Relaxed structures: C2/m CuAl(11-2) on P21/c As2Se3(010)

2 cells of CuAl(11-2) on 2 of As2Se3(010), with [132] along [100]; the film is strained by +0.9% and −3.9% in the plane and +1.4% along its normal. The learned potential PET-MAD placed the film on the substrate, for up to three pairs of terminations. DFT then relaxed up to 6 Å on each side of the interface, with the rest of the substrate held and the rest of the film rigid, and the same atoms of each slab alone.

The interface (50 Al, 40 As, 50 Cu and 60 Se atoms), relaxed in r2SCAN+rVV10:
200
Lattice="8.6126 0 0 -0.1093 12.1222 0 0 0 50.4" pbc="T T F"
Se 2.314 10.37 7.027
Se 6.62 10.37 7.027
Se 2.379 4.961 7.183
Se 6.686 4.961 7.183
As 3.853 12.05 7.876
As 8.16 12.05 7.876
As 3.94 3.297 8.019
As 8.246 3.297 8.019
Se 0.331 7.639 8.076
Se 4.638 7.639 8.076
Se 2.532 1.573 9.016
Se 6.838 1.573 9.016
As 1.745 9.346 9.11
As 6.052 9.346 9.11
As 1.745 6.024 9.229
As 6.051 6.024 9.229
Se 0.171 11.004 9.934
Se 4.478 11.004 9.934
Se 0.216 4.325 10.111
Se 4.523 4.325 10.111
Se 4.123 7.921 12.011
Se 8.43 7.921 12.011
Se 4.177 1.185 12.296
Se 8.484 1.185 12.296
As 2.615 6.195 12.859
As 6.922 6.195 12.859
As 2.608 2.859 13.077
As 6.914 2.859 13.077
Se 1.806 10.65 13.123
Se 6.112 10.65 13.123
Se 4.013 4.589 14.084
Se 8.32 4.589 14.084
As 0.4 8.92 14.13
As 4.707 8.92 14.13
As 0.517 0.134 14.348
As 4.823 0.134 14.348
Se 1.97 7.246 14.911
Se 6.276 7.246 14.911
Se 2.025 1.86 15.196
Se 6.331 1.86 15.196
Se 2.172 10.262 17.002
Se 6.478 10.262 17.002
Se 2.227 4.877 17.287
Se 6.534 4.877 17.287
As 3.68 11.988 17.85
As 7.987 11.988 17.85
As 3.797 3.203 18.068
As 8.103 3.203 18.068
Se 0.184 7.533 18.114
Se 4.49 7.533 18.114
Se 2.392 1.472 19.075
Se 6.698 1.472 19.075
As 1.589 9.264 19.121
As 5.895 9.264 19.121
As 1.582 5.927 19.339
As 5.888 5.927 19.339
Se 0.02 10.938 19.902
Se 4.326 10.938 19.902
Se 0.074 4.201 20.187
Se 4.38 4.201 20.187
Se 4.123 7.921 21.993
Se 8.43 7.921 21.993
Se 4.177 1.185 22.278
Se 8.484 1.185 22.278
As 2.615 6.195 22.841
As 6.922 6.195 22.841
As 2.608 2.859 23.059
As 6.914 2.859 23.059
Se 1.806 10.65 23.105
Se 6.112 10.65 23.105
Se 4.013 4.589 24.066
Se 8.32 4.589 24.066
As 0.4 8.92 24.112
As 4.707 8.92 24.112
As 0.517 0.134 24.33
As 4.823 0.134 24.33
Se 1.97 7.246 24.893
Se 6.276 7.246 24.893
Se 2.025 1.86 25.178
Se 6.331 1.86 25.178
Se 7.256 10.122 26.763
Se 2.122 10.653 27.038
Se 2.912 4.901 27.278
Se 6.7 4.59 27.438
As 3.849 0.122 27.732
As 0.13 11.708 27.754
As 4.603 3.348 28.009
Se 4.507 7.989 28.116
As 8.104 2.889 28.25
Se 0.723 7.525 28.415
As 6.226 9.528 28.875
Se 2.515 1.551 29.028
As 2.179 5.748 29.527
As 7.154 7.337 29.497
Se 6.717 1.446 29.612
As 2.709 8.852 29.592
Se 4.478 4.445 30.285
Se 0.439 4.093 30.372
Se 0.557 10.809 30.699
Se 4.246 11.156 30.699
Cu 2.862 0.911 31.319
Cu 2.706 7.12 31.429
Al 6.737 8.167 31.934
Al 6.673 2.18 31.953
Cu 4.074 9.009 31.964
Cu 4.104 2.933 32.052
Al 1.652 2.866 32.235
Al 1.499 9.043 32.309
Cu 8.014 4.238 32.521
Al 5.626 4.733 32.495
Cu 7.919 10.246 32.624
Al 5.613 10.666 32.653
Al 0.887 0.198 32.761
Cu 3.085 5.118 32.856
Al 0.87 6.314 32.859
Cu 3.017 11.136 32.903
Al 4.54 7.105 33.309
Al 4.581 1.042 33.356
Cu 7.062 0.276 33.508
Cu 7.033 6.313 33.503
Cu 8.488 2.19 33.859
Cu 8.427 8.264 33.962
Cu 1.224 4.184 34.381
Al 3.805 3.456 34.507
Al 3.729 9.485 34.534
Cu 1.17 10.267 34.464
Al 7.363 4.173 34.928
Al 7.313 10.239 34.985
Cu 5.176 5.473 35.072
Cu 5.094 11.524 35.062
Al 2.653 5.915 35.185
Al 2.587 11.998 35.191
Cu 0.209 0.264 35.391
Cu 0.16 6.312 35.408
Al 6.668 1.554 35.546
Al 6.595 7.61 35.538
Cu 4.141 1.56 35.942
Al 1.589 2.321 35.885
Al 1.543 8.367 35.903
Cu 4.092 7.606 35.953
Cu 5.552 3.5 36.511
Cu 5.492 9.561 36.525
Al 0.887 4.707 37.089
Cu 6.94 5.463 37.057
Al 0.832 10.768 37.089
Cu 6.886 11.524 37.057
Al 4.413 5.453 37.483
Al 4.359 11.514 37.483
Cu 2.333 0.711 37.626
Cu 2.278 6.772 37.626
Al 8.409 1.107 37.787
Al 8.354 7.168 37.787
Cu 5.868 1.501 37.946
Cu 5.813 7.562 37.946
Al 3.734 2.82 38.09
Al 3.68 8.881 38.09
Cu 1.221 2.807 38.518
Al 7.263 3.566 38.483
Cu 1.167 8.868 38.518
Al 7.208 9.627 38.483
Cu 2.595 4.772 39.039
Cu 2.541 10.833 39.039
Cu 4.047 0.683 39.565
Cu 3.992 6.744 39.565
Al 6.536 5.967 39.655
Al 6.481 12.028 39.655
Al 1.551 0.649 40.062
Cu 7.998 1.957 40.13
Al 1.496 6.711 40.062
Cu 7.943 8.018 40.13
Al 5.481 2.361 40.347
Al 5.426 8.422 40.347
Cu 2.944 2.767 40.494
Cu 2.89 8.829 40.494
Al 0.814 4.089 40.644
Al 0.759 10.15 40.644
Cu 6.918 4.067 41.033
Al 4.309 4.808 40.962
Cu 6.864 10.129 41.033
Al 4.254 10.869 40.962
Cu 8.274 0.001 41.648
Cu 8.22 6.062 41.648
Cu 1.072 1.949 42.093
Cu 1.017 8.01 42.093
Al 3.826 1.193 42.196
Al 3.771 7.254 42.196
Al 7.202 1.986 42.627
Al 7.147 8.047 42.627
Cu 5.074 3.234 42.715
Cu 5.019 9.295 42.715
Cu 0.009 4.002 42.991
Cu -0.045 10.063 42.991
Al 2.561 3.425 43.102
Al 6.34 5.398 43.089
Al 1.599 5.896 43.138
Al 2.506 9.486 43.102
Al 6.286 11.459 43.089
Al 1.544 11.957 43.138
Cu 3.956 5.282 43.453
Cu 3.901 11.343 43.453

The strained slab of C2/m CuAl(11-2) alone (50 Al and 50 Cu atoms), relaxed in r2SCAN+rVV10:
100
Lattice="8.6126 0 0 -0.1093 12.1222 0 0 0 25.6" pbc="T T F"
Cu 2.779 1.079 6.882
Cu 2.724 7.14 6.882
Cu 4.116 3.01 7.296
Cu 4.061 9.071 7.296
Al 1.6 3.099 7.423
Al 1.545 9.16 7.423
Al 6.54 2.369 7.519
Al 6.485 8.43 7.519
Al 5.543 4.846 7.606
Al 5.489 10.907 7.606
Cu 8.018 4.278 7.761
Cu 7.963 10.339 7.761
Al 0.898 0.195 8.069
Cu 3.064 5.073 8.053
Al 0.844 6.256 8.069
Cu 3.009 11.134 8.053
Al 4.506 1.036 8.617
Al 4.452 7.097 8.617
Cu 7.063 0.287 8.656
Cu 7.008 6.348 8.656
Cu 8.487 2.233 9.11
Cu 8.432 8.295 9.11
Cu 1.206 4.196 9.704
Cu 1.151 10.257 9.704
Al 3.791 3.465 9.771
Al 3.736 9.526 9.771
Al 7.306 4.191 10.134
Al 7.251 10.252 10.134
Cu 5.176 5.49 10.306
Cu 5.122 11.551 10.306
Al 2.627 5.932 10.402
Al 2.572 11.993 10.402
Cu 0.173 0.269 10.598
Cu 0.118 6.33 10.598
Al 6.631 1.57 10.732
Al 6.576 7.631 10.732
Al 1.576 2.314 11.124
Al 1.522 8.375 11.124
Cu 4.124 1.557 11.197
Cu 4.069 7.618 11.197
Cu 5.535 3.505 11.756
Cu 5.481 9.566 11.756
Al 0.864 4.711 12.308
Cu 6.918 5.468 12.277
Al 0.81 10.772 12.308
Cu 6.863 11.529 12.277
Al 4.391 5.457 12.703
Al 4.336 11.519 12.703
Cu 2.31 0.716 12.845
Cu 2.256 6.777 12.845
Al 8.386 1.111 13.007
Al 8.332 7.172 13.007
Cu 5.846 1.505 13.166
Cu 5.791 7.566 13.166
Al 3.712 2.825 13.309
Al 3.657 8.886 13.309
Cu 1.199 2.811 13.737
Al 7.24 3.57 13.703
Cu 1.144 8.872 13.737
Al 7.186 9.632 13.703
Cu 2.573 4.776 14.259
Cu 2.518 10.837 14.259
Cu 4.024 0.688 14.784
Cu 3.97 6.749 14.784
Al 6.513 5.971 14.875
Al 6.459 12.033 14.875
Al 1.528 0.654 15.282
Cu 7.975 1.962 15.35
Al 1.474 6.715 15.282
Cu 7.921 8.023 15.35
Al 5.459 2.365 15.566
Al 5.404 8.427 15.566
Cu 2.922 2.772 15.713
Cu 2.867 8.833 15.713
Al 0.792 4.093 15.864
Al 0.737 10.154 15.864
Al 4.286 4.812 16.182
Al 4.232 10.873 16.182
Cu 6.896 4.072 16.252
Cu 6.841 10.133 16.252
Cu 8.252 0.005 16.868
Cu 8.197 6.066 16.868
Cu 1.05 1.953 17.312
Cu 0.995 8.014 17.312
Al 3.803 1.197 17.416
Al 3.749 7.258 17.416
Al 7.179 1.99 17.847
Al 7.124 8.052 17.847
Cu 5.051 3.239 17.934
Cu 4.997 9.3 17.934
Cu -0.013 4.006 18.211
Cu -0.068 10.067 18.211
Al 2.538 3.429 18.322
Al 6.318 5.402 18.308
Al 2.483 9.49 18.322
Al 6.263 11.464 18.308
Al 1.576 5.9 18.358
Al 1.522 11.961 18.358
Cu 3.933 5.286 18.673
Cu 3.879 11.347 18.673

The interface (50 Al, 40 As, 50 Cu and 60 Se atoms), relaxed in r2SCAN+rVV10:
200
Lattice="8.6126 0 0 -0.1093 12.1222 0 0 0 50.4" pbc="T T F"
Se 2.314 10.37 7.116
Se 6.62 10.37 7.116
Se 2.379 4.961 7.271
Se 6.686 4.961 7.271
As 3.853 12.05 7.965
As 8.16 12.05 7.965
As 3.94 3.297 8.107
As 8.246 3.297 8.107
Se 0.331 7.639 8.165
Se 4.638 7.639 8.165
Se 2.532 1.573 9.104
Se 6.838 1.573 9.104
As 1.745 9.346 9.199
As 6.052 9.346 9.199
As 1.745 6.024 9.318
As 6.051 6.024 9.318
Se 0.171 11.004 10.023
Se 4.478 11.004 10.023
Se 0.216 4.325 10.2
Se 4.523 4.325 10.2
Se 4.123 7.921 12.1
Se 8.43 7.921 12.1
Se 4.177 1.185 12.385
Se 8.484 1.185 12.385
As 2.615 6.195 12.947
As 6.922 6.195 12.947
As 2.608 2.859 13.166
As 6.914 2.859 13.166
Se 1.806 10.65 13.212
Se 6.112 10.65 13.212
Se 4.013 4.589 14.172
Se 8.32 4.589 14.172
As 0.4 8.92 14.219
As 4.707 8.92 14.219
As 0.517 0.134 14.437
As 4.823 0.134 14.437
Se 1.97 7.246 15
Se 6.276 7.246 15
Se 2.025 1.86 15.285
Se 6.331 1.86 15.285
Se 2.172 10.262 17.091
Se 6.478 10.262 17.091
Se 2.227 4.877 17.376
Se 6.534 4.877 17.376
As 3.68 11.988 17.938
As 7.987 11.988 17.938
As 3.797 3.203 18.157
As 8.103 3.203 18.157
Se 0.184 7.533 18.203
Se 4.49 7.533 18.203
Se 2.392 1.472 19.163
Se 6.698 1.472 19.163
As 1.589 9.264 19.21
As 5.895 9.264 19.21
As 1.582 5.927 19.428
As 5.888 5.927 19.428
Se 0.02 10.938 19.991
Se 4.326 10.938 19.991
Se 0.074 4.201 20.276
Se 4.38 4.201 20.276
Se 4.123 7.921 22.082
Se 8.43 7.921 22.082
Se 4.177 1.185 22.367
Se 8.484 1.185 22.367
As 2.615 6.195 22.929
As 6.922 6.195 22.929
As 2.608 2.859 23.148
As 6.914 2.859 23.148
Se 1.806 10.65 23.194
Se 6.112 10.65 23.194
Se 4.013 4.589 24.154
Se 8.32 4.589 24.154
As 0.4 8.92 24.201
As 4.707 8.92 24.201
As 0.517 0.134 24.419
As 4.823 0.134 24.419
Se 1.97 7.246 24.982
Se 6.276 7.246 24.982
Se 2.025 1.86 25.267
Se 6.331 1.86 25.267
Se 2.348 10.26 27.035
Se 1.873 4.626 27.188
Se 6.128 10.403 27.172
Se 6.557 4.802 27.337
As 4.072 11.756 27.65
As 3.585 3.057 27.889
As 7.727 11.999 27.9
As 8.021 3.112 28.308
Se 4.048 7.328 28.382
Se 0.339 7.664 28.406
As 2.03 6.074 29.089
Se 2.304 1.519 29.166
Se 6.549 1.39 29.274
As 5.831 5.959 29.342
As 1.831 9.355 29.332
Se 4.364 4.092 30.046
Se 4.149 11.16 30.158
Se 0.247 10.963 30.275
Se 8.423 4.42 30.364
As 5.681 9.203 30.505
Cu 3.899 7.56 31.036
Cu 3.781 1.356 31.101
Cu 2.627 5.315 31.472
Cu 2.249 11.435 31.741
Cu 1.097 3.368 32.22
Cu 1.048 9.39 32.254
Al 7.206 10.15 32.253
Al 7.208 3.97 32.475
Al 3.558 3.321 32.645
Al 3.513 9.477 32.616
Al 8.251 1.5 32.701
Al 8.218 7.609 32.718
Cu 5.715 8.111 32.716
Cu 5.737 2.008 32.76
Cu 2.157 7.297 32.913
Cu 2.136 1.279 33.111
Al 4.31 6.073 33.131
Al 4.332 0.029 33.193
Al 0.767 5.321 33.584
Cu 6.777 6.043 33.701
Al 0.651 11.324 33.682
Cu 6.729 12.057 33.702
Cu 5.352 4.088 34.149
Cu 5.302 10.152 34.195
Al 1.374 2.894 34.738
Cu 3.959 8.179 34.723
Cu 4.016 2.126 34.806
Al 1.393 8.894 34.753
Al 6.511 2.111 35.141
Al 6.461 8.181 35.131
Cu -0.027 6.897 35.34
Cu 0.029 0.837 35.355
Al 2.508 6.473 35.414
Al 2.566 0.424 35.472
Cu 5.02 6.054 35.649
Cu 4.979 12.12 35.657
Al 7.177 4.768 35.774
Al 7.119 10.814 35.797
Al 3.604 4.012 36.173
Cu 1.081 4.772 36.196
Al 3.562 10.072 36.167
Cu 1.031 10.817 36.202
Cu 8.286 2.829 36.763
Cu 8.236 8.881 36.761
Cu 6.892 0.868 37.321
Cu 6.837 6.929 37.321
Al 4.333 1.624 37.352
Al 4.278 7.685 37.352
Al 0.807 0.878 37.747
Al 0.752 6.939 37.747
Cu 2.887 5.619 37.89
Cu 2.833 11.681 37.89
Al 5.424 5.224 38.051
Al 5.369 11.285 38.051
Cu 7.964 4.83 38.21
Cu 7.91 10.891 38.21
Al 1.486 3.511 38.354
Al 1.431 9.572 38.354
Al 6.538 2.748 38.727
Al 6.483 8.809 38.727
Cu 3.993 3.52 38.778
Cu 3.938 9.581 38.778
Cu 2.617 1.554 39.279
Cu 2.562 7.615 39.279
Cu 1.161 5.636 39.831
Cu 1.106 11.697 39.831
Al 7.348 0.382 39.948
Al 7.293 6.444 39.948
Al 3.659 5.667 40.318
Al 3.604 11.728 40.318
Cu 5.839 4.38 40.371
Cu 5.785 10.441 40.371
Al 8.366 3.891 40.569
Al 8.311 9.953 40.569
Cu 2.261 3.571 40.767
Cu 2.206 9.632 40.767
Al 4.37 2.237 40.907
Al 4.315 8.298 40.907
Cu 6.841 2.29 41.324
Cu 6.787 8.351 41.324
Al 1.222 1.427 41.398
Al 1.167 7.488 41.398
Cu 5.615 0.257 41.888
Cu 5.56 6.318 41.888
Cu 4.153 4.359 42.359
Cu 4.098 10.421 42.359
Al 1.312 5.109 42.546
Al 1.257 11.17 42.546
Cu 0.148 3.004 42.921
Al 6.641 4.321 42.886
Cu 0.093 9.065 42.921
Al 6.587 10.382 42.886
Al 7.726 0.759 43.056
Al 7.671 6.82 43.056
Al 3.519 0.458 43.186
Al 3.464 6.519 43.186
Cu 5.146 2.318 43.275
Cu 5.091 8.379 43.275
Al 2.59 2.859 43.376
Al 2.535 8.92 43.376

The strained slab of C2/m CuAl(11-2) alone (50 Al and 50 Cu atoms), relaxed in r2SCAN+rVV10:
100
Lattice="8.6126 0 0 -0.1093 12.1222 0 0 0 25.6" pbc="T T F"
Cu 3.837 1.307 6.734
Cu 3.782 7.368 6.734
Cu 2.426 5.332 7.268
Cu 2.372 11.393 7.268
Cu 1.127 3.344 7.756
Cu 1.072 9.405 7.756
Al 3.652 3.375 7.92
Al 7.281 3.953 7.939
Al 3.598 9.436 7.92
Al 7.227 10.014 7.939
Al 8.288 1.494 8.064
Cu 5.783 2.025 8.129
Al 8.233 7.555 8.064
Cu 5.728 8.086 8.129
Cu 2.145 1.27 8.546
Cu 2.09 7.331 8.547
Al 4.336 6.038 8.634
Al 4.281 12.1 8.635
Al 0.719 5.288 9.082
Cu 6.796 6.025 9.127
Al 0.665 11.349 9.082
Cu 6.742 12.086 9.127
Cu 5.393 4.062 9.617
Cu 5.339 10.123 9.617
Cu 4.027 2.116 10.167
Al 1.434 2.873 10.234
Cu 3.972 8.177 10.167
Al 1.379 8.934 10.234
Al 6.546 2.103 10.555
Al 6.492 8.164 10.555
Cu 0.064 0.83 10.779
Cu 0.009 6.891 10.779
Al 2.599 0.395 10.884
Al 2.544 6.456 10.884
Cu 5.068 6.042 11.096
Cu 5.013 12.103 11.097
Al 7.225 4.742 11.206
Al 7.17 10.803 11.206
Al 3.652 3.995 11.605
Al 3.597 10.056 11.605
Cu 1.109 4.762 11.684
Cu 1.054 10.823 11.684
Cu 8.31 2.808 12.219
Cu 8.256 8.869 12.219
Cu 6.93 0.851 12.756
Al 4.371 1.607 12.788
Cu 6.876 6.912 12.756
Al 4.317 7.668 12.788
Al 0.845 0.861 13.182
Al 0.79 6.922 13.182
Cu 2.925 5.603 13.325
Cu 2.871 11.664 13.325
Al 5.462 5.208 13.486
Al 5.407 11.269 13.486
Cu 8.003 4.813 13.645
Cu 7.948 10.874 13.645
Al 1.524 3.494 13.789
Al 1.469 9.555 13.789
Al 6.576 2.732 14.162
Cu 4.031 3.504 14.213
Al 6.522 8.793 14.162
Cu 3.976 9.565 14.213
Cu 2.655 1.538 14.714
Cu 2.601 7.599 14.714
Cu 1.199 5.62 15.266
Cu 1.145 11.681 15.266
Al 7.386 0.366 15.383
Al 7.331 6.427 15.383
Cu 5.878 4.364 15.806
Al 3.697 5.65 15.753
Cu 5.823 10.425 15.806
Al 3.642 11.711 15.753
Al 8.404 3.875 16.005
Al 8.349 9.936 16.005
Cu 2.299 3.554 16.203
Cu 2.245 9.615 16.203
Al 4.408 2.22 16.343
Al 4.353 8.281 16.343
Al 1.26 1.41 16.833
Cu 6.88 2.273 16.759
Al 1.205 7.471 16.833
Cu 6.825 8.334 16.759
Cu 5.654 0.24 17.323
Cu 5.599 6.301 17.323
Cu 4.192 4.343 17.794
Cu 4.137 10.404 17.794
Al 1.35 5.092 17.982
Al 1.296 11.153 17.982
Al 6.68 4.304 18.322
Al 6.625 10.365 18.322
Cu 0.187 2.987 18.357
Cu 0.132 9.048 18.357
Al 7.765 0.742 18.491
Al 7.71 6.803 18.491
Al 3.557 0.441 18.621
Al 3.503 6.502 18.621
Cu 5.185 2.301 18.71
Cu 5.13 8.362 18.71
Al 2.628 2.842 18.811
Al 2.574 8.903 18.811

The interface (50 Al, 40 As, 50 Cu and 60 Se atoms), relaxed in r2SCAN+rVV10:
200
Lattice="8.6126 0 0 -0.1093 12.1222 0 0 0 50.4" pbc="T T F"
Se 2.314 10.37 6.844
Se 6.62 10.37 6.844
Se 2.379 4.961 6.999
Se 6.686 4.961 6.999
As 3.853 12.05 7.693
As 8.16 12.05 7.693
As 3.94 3.297 7.835
As 8.246 3.297 7.835
Se 0.331 7.639 7.892
Se 4.638 7.639 7.892
Se 2.532 1.573 8.832
Se 6.838 1.573 8.832
As 1.745 9.346 8.927
As 6.052 9.346 8.927
As 1.745 6.024 9.045
As 6.051 6.024 9.045
Se 0.171 11.004 9.751
Se 4.478 11.004 9.751
Se 0.216 4.325 9.928
Se 4.523 4.325 9.928
Se 4.123 7.921 11.828
Se 8.43 7.921 11.828
Se 4.177 1.185 12.113
Se 8.484 1.185 12.113
As 2.615 6.195 12.675
As 6.922 6.195 12.675
As 2.608 2.859 12.893
As 6.914 2.859 12.893
Se 1.806 10.65 12.94
Se 6.112 10.65 12.94
Se 4.013 4.589 13.9
Se 8.32 4.589 13.9
As 0.4 8.92 13.947
As 4.707 8.92 13.947
As 0.517 0.134 14.165
As 4.823 0.134 14.165
Se 1.97 7.246 14.728
Se 6.276 7.246 14.728
Se 2.025 1.86 15.012
Se 6.331 1.86 15.012
Se 2.172 10.262 16.819
Se 6.478 10.262 16.819
Se 2.227 4.877 17.103
Se 6.534 4.877 17.103
As 3.68 11.988 17.666
As 7.987 11.988 17.666
As 3.797 3.203 17.884
As 8.103 3.203 17.884
Se 0.184 7.533 17.931
Se 4.49 7.533 17.931
Se 2.392 1.472 18.891
Se 6.698 1.472 18.891
As 1.589 9.264 18.938
As 5.895 9.264 18.938
As 1.582 5.927 19.156
As 5.888 5.927 19.156
Se 0.02 10.938 19.719
Se 4.326 10.938 19.719
Se 0.074 4.201 20.003
Se 4.38 4.201 20.003
Se 4.123 7.921 21.81
Se 8.43 7.921 21.81
Se 4.177 1.185 22.094
Se 8.484 1.185 22.094
As 2.615 6.195 22.657
As 6.922 6.195 22.657
As 2.608 2.859 22.875
As 6.914 2.859 22.875
Se 1.806 10.65 22.922
Se 6.112 10.65 22.922
Se 4.013 4.589 23.882
Se 8.32 4.589 23.882
As 0.4 8.92 23.929
As 4.707 8.92 23.929
As 0.517 0.134 24.147
As 4.823 0.134 24.147
Se 1.97 7.246 24.71
Se 6.276 7.246 24.71
Se 2.025 1.86 24.994
Se 6.331 1.86 24.994
Se 6.368 10.358 26.786
Se 2.72 10.038 26.903
Se 6.475 4.832 27.18
Se 2.592 4.658 27.341
As 4.316 11.574 27.338
As 8.111 3.093 27.531
As 8.097 11.836 27.467
As 3.924 2.829 28.197
Se 0.525 7.402 28.311
Se 6.942 1.327 28.72
Se 4.614 7.472 28.73
As 1.815 5.664 29.379
As 6.319 5.842 29.397
As 1.919 9.062 29.415
Se 2.534 1.421 29.533
As 6.2 9.099 29.729
Se -0.018 4.031 29.788
Se 0.234 10.741 30.026
Se 4.698 10.965 30.241
Se 4.835 4.025 30.265
Cu 8.427 9.03 31.849
Al 2.345 2.165 31.868
Cu 8.49 2.944 31.891
Al 2.248 8.304 31.959
Al 6.076 2.81 32.189
Al 5.981 8.844 32.257
Cu 3.729 4.244 32.373
Al 1.299 4.736 32.441
Cu 3.69 10.295 32.358
Al 1.272 10.876 32.361
Al 5.311 0.196 32.643
Cu 7.392 5.055 32.699
Cu 7.364 11.11 32.744
Al 5.242 6.272 32.8
Al 0.191 1.008 33.188
Al 0.114 7.053 33.152
Cu 2.752 6.331 33.303
Cu 2.835 0.264 33.356
Cu 4.221 2.188 33.698
Cu 4.132 8.264 33.73
Cu 5.54 4.176 34.282
Al 8.122 9.468 34.338
Cu 5.474 10.261 34.265
Al 8.141 3.428 34.369
Al 2.986 10.23 34.728
Al 3.076 4.182 34.758
Cu 0.9 5.469 34.925
Cu 0.834 11.525 34.93
Al 6.986 5.893 35.043
Al 6.928 11.959 35.035
Cu 4.541 0.256 35.249
Cu 4.475 6.319 35.269
Al 2.376 1.539 35.366
Al 2.307 7.598 35.357
Al 5.931 2.295 35.732
Al 5.889 8.363 35.723
Cu 8.472 1.537 35.783
Cu 8.416 7.599 35.796
Cu 1.281 3.478 36.348
Cu 1.225 9.54 36.353
Al 5.191 4.678 36.919
Cu 2.651 5.45 36.887
Al 5.132 10.74 36.912
Cu 2.601 11.507 36.873
Al 0.143 5.441 37.326
Al 0.089 11.502 37.326
Cu 6.676 0.699 37.469
Cu 6.621 6.76 37.469
Al 4.139 1.094 37.63
Al 4.084 7.155 37.63
Cu 1.598 1.488 37.789
Cu 1.544 7.55 37.789
Al 8.077 2.808 37.933
Al 8.023 8.869 37.933
Al 2.993 3.554 38.326
Al 2.938 9.615 38.326
Cu 5.551 2.801 38.36
Cu 5.497 8.862 38.36
Cu 6.939 4.76 38.876
Cu 6.884 10.821 38.876
Cu 8.391 0.667 39.408
Cu 8.337 6.728 39.408
Al 2.278 5.949 39.487
Al 2.223 12.01 39.487
Al 5.88 0.639 39.889
Al 5.825 6.7 39.889
Cu 3.72 1.951 39.998
Cu 3.666 8.012 39.998
Al 1.221 2.333 40.203
Al 1.167 8.394 40.203
Cu 7.285 2.776 40.311
Cu 7.23 8.838 40.311
Al 5.144 4.085 40.473
Al 5.09 10.146 40.473
Al 0.064 4.802 40.816
Al 0.01 10.864 40.816
Cu 2.63 4.066 40.905
Cu 2.575 10.127 40.905
Cu 3.952 6.051 41.48
Cu 3.898 12.112 41.48
Cu 5.441 1.933 41.939
Cu 5.386 7.994 41.939
Al 7.986 1.159 41.964
Al 7.931 7.22 41.964
Al 3.009 2.024 42.544
Cu 0.768 3.207 42.522
Al 2.954 8.085 42.544
Cu 0.713 9.268 42.522
Cu 4.42 4.003 42.84
Cu 4.365 10.065 42.84
Al 6.919 3.451 42.92
Al 6.865 9.512 42.92
Al 2.221 5.208 43.129
Al 5.897 5.894 43.054
Al 2.167 11.27 43.129
Al 5.843 11.955 43.054
Cu 8.329 5.283 43.309
Cu 8.274 11.344 43.309
Cu 1.108 1.159 43.709
Cu 1.053 7.22 43.709

The strained slab of C2/m CuAl(11-2) alone (50 Al and 50 Cu atoms), relaxed in r2SCAN+rVV10:
100
Lattice="8.6126 0 0 -0.1093 12.1222 0 0 0 25.6" pbc="T T F"
Cu 8.492 3.027 6.914
Cu 8.443 9.089 6.914
Al 1.306 4.897 7.148
Al 2.257 2.396 7.208
Al 6.046 2.961 7.18
Al 2.207 8.462 7.209
Al 5.998 9.011 7.185
Al 1.252 10.961 7.15
Cu 3.837 4.319 7.348
Cu 3.791 10.383 7.349
Cu 7.394 5.063 7.616
Cu 7.337 11.12 7.615
Al 5.358 0.284 7.713
Al 5.297 6.338 7.711
Al 0.082 1.02 8.128
Al 0.037 7.082 8.129
Cu 2.846 0.287 8.241
Cu 2.787 6.349 8.241
Cu 4.23 2.247 8.708
Cu 4.177 8.306 8.708
Cu 5.533 4.228 9.32
Cu 5.479 10.289 9.318
Al 8.152 3.461 9.36
Al 8.101 9.521 9.36
Al 3.029 4.203 9.695
Al 2.975 10.263 9.694
Cu 0.857 11.567 9.849
Cu 0.91 5.504 9.85
Al 6.994 5.915 10.001
Al 6.94 11.973 10.004
Cu 4.521 0.282 10.213
Cu 4.465 6.344 10.213
Al 2.354 1.57 10.298
Al 2.299 7.631 10.298
Al 5.941 2.318 10.695
Al 5.886 8.38 10.696
Cu 8.471 1.554 10.776
Cu 8.416 7.616 10.777
Cu 1.27 3.508 11.329
Cu 1.216 9.569 11.329
Cu 2.643 5.472 11.841
Cu 2.588 11.533 11.841
Al 5.183 4.707 11.886
Al 5.127 10.768 11.886
Al 0.133 5.463 12.289
Al 0.079 11.524 12.289
Cu 6.665 0.722 12.432
Cu 6.611 6.783 12.432
Al 4.129 1.117 12.593
Al 4.074 7.178 12.593
Cu 1.588 1.511 12.752
Cu 1.533 7.572 12.752
Al 8.067 2.831 12.896
Al 8.012 8.892 12.896
Cu 5.541 2.824 13.323
Al 2.983 3.576 13.289
Cu 5.486 8.885 13.323
Al 2.928 9.637 13.289
Cu 6.929 4.783 13.839
Cu 6.874 10.844 13.839
Cu 8.381 0.69 14.37
Cu 8.326 6.751 14.37
Al 2.268 5.972 14.45
Al 2.213 12.033 14.45
Al 5.87 0.662 14.852
Al 5.815 6.723 14.852
Cu 3.71 1.974 14.961
Cu 3.655 8.035 14.961
Al 1.211 2.355 15.166
Al 1.156 8.416 15.166
Cu 7.275 2.799 15.274
Cu 7.22 8.86 15.274
Al 5.134 4.108 15.436
Al 5.079 10.169 15.436
Al 0.054 4.825 15.779
Al -0.001 10.886 15.779
Cu 2.62 4.089 15.868
Cu 2.565 10.15 15.868
Cu 3.997 0.013 16.443
Cu 3.942 6.074 16.443
Al 7.975 1.181 16.926
Cu 5.431 1.956 16.902
Al 7.921 7.243 16.926
Cu 5.376 8.017 16.902
Al 2.999 2.047 17.507
Cu 0.757 3.23 17.485
Al 2.944 8.108 17.507
Cu 0.703 9.291 17.485
Cu 4.409 4.026 17.803
Cu 4.355 10.087 17.803
Al 6.909 3.474 17.883
Al 6.854 9.535 17.883
Al 5.887 5.917 18.017
Al 5.832 11.978 18.017
Al 2.211 5.231 18.092
Al 2.156 11.292 18.092
Cu 8.319 5.305 18.272
Cu 8.264 11.366 18.272
Cu 1.097 1.181 18.672
Cu 1.043 7.243 18.672
